Relaxed crystal structures

Ti2VO5 (Cc), relaxed in r2SCAN+U:
{"group": "Cc", "cell": {"a": 10.189, "b": 5.13, "c": 7.043, "beta": 111.56}, "sites": [["Ti", "4a", 0, -0.0055, 0], ["Ti", "4a", 0.1374, 0.5039, 0.2236], ["V", "4a", 0.8751, 0.5015, 0.7808], ["O", "4a", 0.0045, 0.1927, 0.2486], ["O", "4a", 0.0823, 0.3523, 0.9459], ["O", "4a", 0.9211, 0.6564, 0.0589], ["O", "4a", 0.1915, 0.1685, 0.6603], ["O", "4a", 0.8052, 0.8456, 0.3428]]}
